Relaxed structures from a DFT study of Al(CH3CH(CH2)CH3)3I adsorbed on Al-terminated γ-TiAl(110)

They can include metastable forms and reference structures, such as a clean host or a free molecule. Learned potentials proposed many of the starting structures, and made any amorphous part.

A slab (Al65C12H27ITi48), relaxed in rev-vdW-DF2 with the first 64 atoms held:
153
Lattice="13.8647 0 0 -4.3372 13.1689 0 0 0 30" pbc="T T F"
Al 5.795 0.823 6
Al 12.727 0.823 6
Al 3.519 2.469 6
Al 10.452 2.469 6
Al 1.244 4.115 6
Al 8.177 4.115 6
Al -1.031 5.761 6
Al 5.901 5.761 6
Al 3.626 7.407 6
Al 10.559 7.407 6
Al 1.351 9.054 6
Al 8.283 9.054 6
Al -0.924 10.7 6
Al 6.008 10.7 6
Al -3.2 12.346 6
Al 3.733 12.346 6
Ti 3.466 0 7.404
Ti 10.399 0 7.404
Ti 1.191 1.646 7.404
Ti 8.123 1.646 7.404
Ti -1.084 3.292 7.404
Ti 5.848 3.292 7.404
Ti 3.573 4.938 7.404
Ti 10.505 4.938 7.404
Ti 1.298 6.584 7.404
Ti 8.23 6.584 7.404
Ti -0.978 8.23 7.404
Ti 5.955 8.23 7.404
Ti -3.253 9.877 7.404
Ti 3.679 9.877 7.404
Ti 1.404 11.523 7.404
Ti 8.337 11.523 7.404
Al 5.795 0.823 8.808
Al 12.727 0.823 8.808
Al 3.519 2.469 8.808
Al 10.452 2.469 8.808
Al 1.244 4.115 8.808
Al 8.177 4.115 8.808
Al -1.031 5.761 8.808
Al 5.901 5.761 8.808
Al 3.626 7.407 8.808
Al 10.559 7.407 8.808
Al 1.351 9.054 8.808
Al 8.283 9.054 8.808
Al -0.924 10.7 8.808
Al 6.008 10.7 8.808
Al -3.2 12.346 8.808
Al 3.733 12.346 8.808
Ti 3.466 0 10.212
Ti 10.399 0 10.212
Ti 1.191 1.646 10.212
Ti 8.123 1.646 10.212
Ti -1.084 3.292 10.212
Ti 5.848 3.292 10.212
Ti 3.573 4.938 10.212
Ti 10.505 4.938 10.212
Ti 1.298 6.584 10.212
Ti 8.23 6.584 10.212
Ti -0.978 8.23 10.212
Ti 5.955 8.23 10.212
Ti -3.253 9.877 10.212
Ti 3.679 9.877 10.212
Ti 1.404 11.523 10.212
Ti 8.337 11.523 10.212
Al 5.797 0.828 11.631
Al 12.733 0.821 11.641
Al 3.526 2.48 11.63
Al 10.463 2.462 11.634
Al 1.251 4.123 11.633
Al 8.191 4.105 11.617
Al -1.03 5.764 11.63
Al 5.902 5.759 11.62
Al 3.622 7.41 11.621
Al 10.55 7.405 11.632
Al 8.273 9.044 11.638
Al 1.339 9.063 11.619
Al -0.936 10.709 11.635
Al 6.003 10.688 11.638
Al 3.733 12.34 11.632
Al -3.203 12.35 11.642
Ti 8.136 1.633 13.043
Ti 5.871 3.311 13.036
Ti 10.517 4.933 13.046
Ti 3.595 4.968 13.045
Ti 1.298 6.605 13.034
Ti 8.21 6.551 13.045
Ti -0.998 8.239 13.043
Ti 3.658 9.86 13.048
Ti 1.394 11.536 13.046
Ti 3.47 0.028 13.059
Ti 1.211 1.671 13.066
Ti -1.062 3.302 13.059
Ti 5.924 8.189 13.059
Ti 10.587 9.871 13.062
Ti 8.324 11.503 13.069
Ti 6.065 13.147 13.06
Al 8.205 4.091 14.348
Al 5.805 0.843 14.368
Al 12.738 0.822 14.375
Al 3.552 2.515 14.379
Al 10.47 2.458 14.367
Al 1.273 4.152 14.377
Al -1.02 5.777 14.369
Al 3.601 7.42 14.425
Al 10.54 7.395 14.368
Al 8.249 9.011 14.383
Al 1.32 9.072 14.353
Al -0.94 10.713 14.364
Al 5.987 10.664 14.378
Al 3.726 12.33 14.371
Al -3.201 12.355 14.375
Al 5.899 5.747 14.535
H 1.63 8.747 16.412
H 3.035 6.636 16.467
H 4.052 8.129 16.735
H 2.812 2.164 17.084
H 2.274 4.588 17.24
I 6.285 5.417 17.227
H 0.639 6.587 17.197
C 3.241 7.494 17.152
C 1.973 8.301 17.399
H 4.277 3.108 17.504
H 6.13 8.673 17.716
H 0.537 2.91 17.802
C 3.28 2.802 17.856
C 0.804 7.441 17.874
H -0.126 8.03 17.913
H 3.023 10.141 17.921
C 2.396 4.008 18.184
C 2.205 9.51 18.303
H 1.297 10.129 18.37
H 6.968 10.028 18.513
C 0.997 3.532 18.59
Al 4.112 6.493 18.699
C 6.593 9.002 18.661
H 3.421 2.174 18.752
H 0.326 4.382 18.787
H 7.462 8.348 18.842
H 0.995 7.041 18.882
C 3.05 4.905 19.261
H 2.472 9.189 19.323
H 1.051 2.928 19.511
H 4.751 9.587 19.58
C 5.611 8.941 19.836
H 2.254 5.347 19.896
H 3.636 4.276 19.956
C 5.084 7.516 20.099
H 5.932 6.882 20.43
H 6.6 10.567 20.927
H 4.407 7.548 20.977
C 6.264 9.53 21.092
H 7.142 8.932 21.384
H 5.564 9.529 21.941

A slab (Al65C12H27ITi48), relaxed in rev-vdW-DF2 with the first 64 atoms held:
153
Lattice="13.8647 0 0 -4.3372 13.1689 0 0 0 30" pbc="T T F"
Al 5.795 0.823 6
Al 12.727 0.823 6
Al 3.519 2.469 6
Al 10.452 2.469 6
Al 1.244 4.115 6
Al 8.177 4.115 6
Al -1.031 5.761 6
Al 5.901 5.761 6
Al 3.626 7.407 6
Al 10.559 7.407 6
Al 1.351 9.054 6
Al 8.283 9.054 6
Al -0.924 10.7 6
Al 6.008 10.7 6
Al -3.2 12.346 6
Al 3.733 12.346 6
Ti 3.466 0 7.404
Ti 10.399 0 7.404
Ti 1.191 1.646 7.404
Ti 8.123 1.646 7.404
Ti -1.084 3.292 7.404
Ti 5.848 3.292 7.404
Ti 3.573 4.938 7.404
Ti 10.505 4.938 7.404
Ti 1.298 6.584 7.404
Ti 8.23 6.584 7.404
Ti -0.978 8.23 7.404
Ti 5.955 8.23 7.404
Ti -3.253 9.877 7.404
Ti 3.679 9.877 7.404
Ti 1.404 11.523 7.404
Ti 8.337 11.523 7.404
Al 5.795 0.823 8.808
Al 12.727 0.823 8.808
Al 3.519 2.469 8.808
Al 10.452 2.469 8.808
Al 1.244 4.115 8.808
Al 8.177 4.115 8.808
Al -1.031 5.761 8.808
Al 5.901 5.761 8.808
Al 3.626 7.407 8.808
Al 10.559 7.407 8.808
Al 1.351 9.054 8.808
Al 8.283 9.054 8.808
Al -0.924 10.7 8.808
Al 6.008 10.7 8.808
Al -3.2 12.346 8.808
Al 3.733 12.346 8.808
Ti 3.466 0 10.212
Ti 10.399 0 10.212
Ti 1.191 1.646 10.212
Ti 8.123 1.646 10.212
Ti -1.084 3.292 10.212
Ti 5.848 3.292 10.212
Ti 3.573 4.938 10.212
Ti 10.505 4.938 10.212
Ti 1.298 6.584 10.212
Ti 8.23 6.584 10.212
Ti -0.978 8.23 10.212
Ti 5.955 8.23 10.212
Ti -3.253 9.877 10.212
Ti 3.679 9.877 10.212
Ti 1.404 11.523 10.212
Ti 8.337 11.523 10.212
Al 5.788 0.816 11.638
Al 12.72 0.827 11.628
Al 3.52 2.462 11.635
Al 10.444 2.478 11.636
Al 1.248 4.111 11.631
Al 8.179 4.122 11.644
Al -1.025 5.762 11.624
Al 5.911 5.76 11.639
Al 3.634 7.403 11.632
Al 10.564 7.417 11.63
Al 1.356 9.046 11.624
Al 8.287 9.058 11.627
Al -0.926 10.696 11.626
Al 6.002 10.703 11.623
Al -3.208 12.348 11.622
Al 3.724 12.346 11.634
Ti 10.383 0.011 13.048
Ti 1.184 1.636 13.045
Ti 12.776 3.293 13.041
Ti 1.307 6.577 13.045
Ti -0.964 8.241 13.045
Ti 5.969 8.239 13.05
Ti -3.241 9.894 13.043
Ti 3.679 9.875 13.045
Ti 8.324 11.528 13.034
Ti 8.106 1.646 13.066
Ti 5.846 3.279 13.068
Ti 3.584 4.929 13.056
Ti 10.521 4.977 13.064
Ti 8.261 6.616 13.072
Ti 1.378 11.495 13.053
Ti -0.894 13.135 13.053
Al 5.767 0.788 14.381
Al 12.713 0.825 14.366
Al 3.511 2.446 14.371
Al 10.448 2.487 14.37
Al 1.247 4.105 14.363
Al 8.187 4.132 14.378
Al -1.014 5.754 14.354
Al 5.918 5.767 14.373
Al 3.64 7.405 14.367
Al 10.586 7.443 14.45
Al 1.36 9.035 14.358
Al 8.294 9.08 14.367
Al 6.001 10.708 14.354
Al -3.228 12.342 14.361
Al 3.715 12.336 14.37
Al -0.947 10.673 14.56
H -2.305 8.209 16.249
H -1.825 5.764 16.53
H 8.078 9.039 16.788
H 10.063 7.361 16.854
H 6.982 11.317 16.923
H 0.011 7.373 17.057
C 11.11 7.642 17.1
H 9.507 10.998 17.096
I -0.818 10.847 17.314
C -1.913 6.416 17.447
H 5.877 9.994 17.428
C 6.81 10.529 17.677
C -0.481 6.781 17.845
C 8.01 9.584 17.766
H 0.12 5.873 18.013
C 9.33 10.344 17.972
H 10.262 5.228 18.148
Al -2.926 9.23 18.373
C 11.262 5.537 18.491
H 6.656 11.04 18.643
H 11.85 4.628 18.693
H 6.813 7.991 18.675
H -0.463 7.377 18.77
C 7.766 8.518 18.838
H 9.201 11.034 18.83
H 8.566 7.76 18.857
H 11.142 6.08 19.442
H 7.727 8.985 19.837
H -2.668 11.795 19.989
C -2.394 8.988 20.277
H -1.794 8.067 20.384
H -0.724 10.337 20.503
H 10.519 8.773 20.81
C -1.68 10.131 21.023
C -2.501 11.423 21.012
H -3.49 11.254 21.473
H -1.998 12.22 21.579
H -0.728 8.819 22.489
C -1.343 9.73 22.463
H -2.266 9.526 23.031
H -0.794 10.528 22.989

A slab (Al65C12H27ITi48), relaxed in rev-vdW-DF2 with the first 64 atoms held:
153
Lattice="13.8647 0 0 -4.3372 13.1689 0 0 0 30" pbc="T T F"
Al 5.795 0.823 6
Al 12.727 0.823 6
Al 3.519 2.469 6
Al 10.452 2.469 6
Al 1.244 4.115 6
Al 8.177 4.115 6
Al -1.031 5.761 6
Al 5.901 5.761 6
Al 3.626 7.407 6
Al 10.559 7.407 6
Al 1.351 9.054 6
Al 8.283 9.054 6
Al -0.924 10.7 6
Al 6.008 10.7 6
Al -3.2 12.346 6
Al 3.733 12.346 6
Ti 3.466 0 7.404
Ti 10.399 0 7.404
Ti 1.191 1.646 7.404
Ti 8.123 1.646 7.404
Ti -1.084 3.292 7.404
Ti 5.848 3.292 7.404
Ti 3.573 4.938 7.404
Ti 10.505 4.938 7.404
Ti 1.298 6.584 7.404
Ti 8.23 6.584 7.404
Ti -0.978 8.23 7.404
Ti 5.955 8.23 7.404
Ti -3.253 9.877 7.404
Ti 3.679 9.877 7.404
Ti 1.404 11.523 7.404
Ti 8.337 11.523 7.404
Al 5.795 0.823 8.808
Al 12.727 0.823 8.808
Al 3.519 2.469 8.808
Al 10.452 2.469 8.808
Al 1.244 4.115 8.808
Al 8.177 4.115 8.808
Al -1.031 5.761 8.808
Al 5.901 5.761 8.808
Al 3.626 7.407 8.808
Al 10.559 7.407 8.808
Al 1.351 9.054 8.808
Al 8.283 9.054 8.808
Al -0.924 10.7 8.808
Al 6.008 10.7 8.808
Al -3.2 12.346 8.808
Al 3.733 12.346 8.808
Ti 3.466 0 10.212
Ti 10.399 0 10.212
Ti 1.191 1.646 10.212
Ti 8.123 1.646 10.212
Ti -1.084 3.292 10.212
Ti 5.848 3.292 10.212
Ti 3.573 4.938 10.212
Ti 10.505 4.938 10.212
Ti 1.298 6.584 10.212
Ti 8.23 6.584 10.212
Ti -0.978 8.23 10.212
Ti 5.955 8.23 10.212
Ti -3.253 9.877 10.212
Ti 3.679 9.877 10.212
Ti 1.404 11.523 10.212
Ti 8.337 11.523 10.212
Al 5.803 0.814 11.612
Al 12.72 0.83 11.622
Al 3.509 2.471 11.615
Al 10.442 2.472 11.633
Al 1.238 4.118 11.631
Al 8.169 4.112 11.636
Al -1.037 5.77 11.633
Al 5.897 5.753 11.638
Al 3.629 7.399 11.635
Al 10.556 7.418 11.64
Al 1.357 9.048 11.628
Al 8.29 9.06 11.644
Al -0.918 10.699 11.62
Al 6.019 10.697 11.637
Al 3.738 12.342 11.63
Al -3.199 12.351 11.62
Ti 10.398 0 13.047
Ti 1.182 1.655 13.033
Ti 5.821 3.258 13.044
Ti 12.763 3.309 13.04
Ti 3.696 9.864 13.047
Ti 1.422 11.521 13.031
Ti -0.871 13.167 13.002
Ti 8.104 1.628 13.058
Ti 3.554 4.91 13.061
Ti 10.49 4.95 13.057
Ti 1.295 6.584 13.052
Ti 8.22 6.58 13.066
Ti -0.973 8.246 13.052
Ti 5.963 8.217 13.063
Ti -3.229 9.919 13.07
Ti 8.366 11.552 13.068
Al 12.714 0.854 14.339
Al 5.79 0.785 14.406
Al 10.437 2.473 14.365
Al 1.222 4.11 14.376
Al 8.151 4.097 14.371
Al 5.883 5.728 14.376
Al -1.04 5.774 14.373
Al 3.626 7.393 14.372
Al 10.559 7.429 14.374
Al 1.366 9.055 14.361
Al 8.3 9.07 14.378
Al -0.886 10.728 14.354
Al 6.024 10.699 14.371
Al 3.739 12.328 14.375
Al -3.164 12.396 14.436
Al 3.478 2.446 14.459
H 1.074 0.398 16.493
H 8.772 11.84 16.468
H -2.558 11.899 16.6
I 4.408 1.63 17.01
H -0.188 11.473 17.042
C -3.191 12.653 17.125
H -0.349 9.008 17.223
H 1.911 10.197 17.325
H 1.162 2.659 17.367
C 9.28 12.077 17.429
H 12.692 0.883 17.615
H 9.918 9.999 17.63
H 0.418 4.136 18.026
H -1.784 9.75 17.969
C 0.005 11.012 18.041
C -0.691 9.649 18.053
C 1.523 10.836 18.137
H 2.039 11.808 18.074
C 1.176 3.359 18.22
H 2.164 3.848 18.234
C 9.366 10.761 18.202
H 7.36 12.711 18.237
C 8.391 13.088 18.151
H 8.361 10.363 18.411
Al 2.407 0.086 18.599
H -0.477 9.121 18.997
H 1.796 10.369 19.098
H 13.101 0.119 19.169
H 9.882 10.895 19.169
C -0.549 11.937 19.151
H -0.09 2.163 19.46
C 0.901 2.642 19.547
H 0.274 12.532 19.589
C 1.94 1.55 19.861
H -0.926 11.319 19.988
H 2.906 2.04 20.102
H 0.027 4.418 20.491
C 0.81 3.667 20.684
H 1.649 1.049 20.807
H 1.768 4.199 20.8
H 0.583 3.176 21.642

A slab (Al65C12H27ITi48), relaxed in rev-vdW-DF2 with the first 64 atoms held:
153
Lattice="13.8647 0 0 -4.3372 13.1689 0 0 0 30" pbc="T T F"
Al 5.795 0.823 6
Al 12.727 0.823 6
Al 3.519 2.469 6
Al 10.452 2.469 6
Al 1.244 4.115 6
Al 8.177 4.115 6
Al -1.031 5.761 6
Al 5.901 5.761 6
Al 3.626 7.407 6
Al 10.559 7.407 6
Al 1.351 9.054 6
Al 8.283 9.054 6
Al -0.924 10.7 6
Al 6.008 10.7 6
Al -3.2 12.346 6
Al 3.733 12.346 6
Ti 3.466 0 7.404
Ti 10.399 0 7.404
Ti 1.191 1.646 7.404
Ti 8.123 1.646 7.404
Ti -1.084 3.292 7.404
Ti 5.848 3.292 7.404
Ti 3.573 4.938 7.404
Ti 10.505 4.938 7.404
Ti 1.298 6.584 7.404
Ti 8.23 6.584 7.404
Ti -0.978 8.23 7.404
Ti 5.955 8.23 7.404
Ti -3.253 9.877 7.404
Ti 3.679 9.877 7.404
Ti 1.404 11.523 7.404
Ti 8.337 11.523 7.404
Al 5.795 0.823 8.808
Al 12.727 0.823 8.808
Al 3.519 2.469 8.808
Al 10.452 2.469 8.808
Al 1.244 4.115 8.808
Al 8.177 4.115 8.808
Al -1.031 5.761 8.808
Al 5.901 5.761 8.808
Al 3.626 7.407 8.808
Al 10.559 7.407 8.808
Al 1.351 9.054 8.808
Al 8.283 9.054 8.808
Al -0.924 10.7 8.808
Al 6.008 10.7 8.808
Al -3.2 12.346 8.808
Al 3.733 12.346 8.808
Ti 3.466 0 10.212
Ti 10.399 0 10.212
Ti 1.191 1.646 10.212
Ti 8.123 1.646 10.212
Ti -1.084 3.292 10.212
Ti 5.848 3.292 10.212
Ti 3.573 4.938 10.212
Ti 10.505 4.938 10.212
Ti 1.298 6.584 10.212
Ti 8.23 6.584 10.212
Ti -0.978 8.23 10.212
Ti 5.955 8.23 10.212
Ti -3.253 9.877 10.212
Ti 3.679 9.877 10.212
Ti 1.404 11.523 10.212
Ti 8.337 11.523 10.212
Al 5.79 0.815 11.627
Al 12.717 0.827 11.634
Al 3.513 2.47 11.623
Al 10.442 2.469 11.641
Al 1.24 4.121 11.63
Al 8.175 4.107 11.644
Al -1.032 5.77 11.635
Al 5.908 5.752 11.636
Al 3.634 7.402 11.626
Al 10.565 7.417 11.64
Al 1.359 9.05 11.616
Al 8.293 9.054 11.636
Al -0.925 10.705 11.625
Al 6.015 10.697 11.627
Al 3.731 12.342 11.627
Al -3.206 12.353 11.627
Ti 1.179 1.656 13.045
Ti 3.575 4.938 13.043
Ti 1.304 6.596 13.043
Ti 5.97 8.218 13.047
Ti 3.691 9.867 13.022
Ti 1.393 11.509 13.029
Ti -0.885 13.162 13.042
Ti 8.092 1.609 13.074
Ti 5.831 3.255 13.063
Ti 12.769 3.305 13.055
Ti 10.507 4.953 13.067
Ti 8.244 6.582 13.066
Ti -0.956 8.268 13.053
Ti -3.224 9.909 13.062
Ti 8.338 11.526 13.05
Ti 6.044 13.156 13.057
Al 5.764 0.792 14.435
Al 12.713 0.83 14.367
Al 3.497 2.476 14.359
Al 10.436 2.465 14.371
Al 1.239 4.128 14.363
Al 8.166 4.096 14.377
Al 5.903 5.742 14.373
Al -1.023 5.787 14.37
Al 3.639 7.408 14.364
Al 10.585 7.443 14.382
Al 1.381 9.059 14.351
Al 8.3 9.061 14.372
Al 6.011 10.688 14.361
Al 3.716 12.309 14.376
Al -3.205 12.369 14.366
Al -0.89 10.734 14.559
H 4.787 0.089 16.275
H 3.997 2.371 16.499
H 2.848 11.084 16.626
H 6.239 1.053 16.803
H 5.105 9.714 16.969
C 5.231 0.693 17.105
I -0.782 10.518 17.307
H 2.491 0.653 17.508
C 4.312 1.856 17.458
H 2.783 8.717 17.512
H 3.682 12.363 17.526
H 5.91 3.316 17.698
C 3.008 11.486 17.651
C 5.143 10.138 17.99
H 5.743 11.061 17.953
C 3.013 1.403 18.124
H 2.332 2.255 18.276
C 5.039 2.936 18.256
Al 1.288 12.264 18.302
H 4.374 3.786 18.471
C 2.915 9.115 18.534
C 3.721 10.416 18.494
H 5.671 9.411 18.628
H 1.911 9.266 18.958
H 3.216 0.948 19.106
H 3.425 8.343 19.131
H 5.401 2.536 19.216
H 3.808 10.792 19.532
H 7.364 0.736 19.808
C 0.834 12.183 20.235
H -0.255 12.06 20.375
H 1.283 11.245 20.621
H 5.108 1.093 20.81
C 7.159 0.468 20.86
C 5.672 0.186 21.099
H 3.427 12.747 21.099
H 7.522 1.298 21.486
C 1.072 13.113 22.589
H 0.003 12.931 22.777
H 1.627 12.226 22.937
H 5.723 0.803 23.204
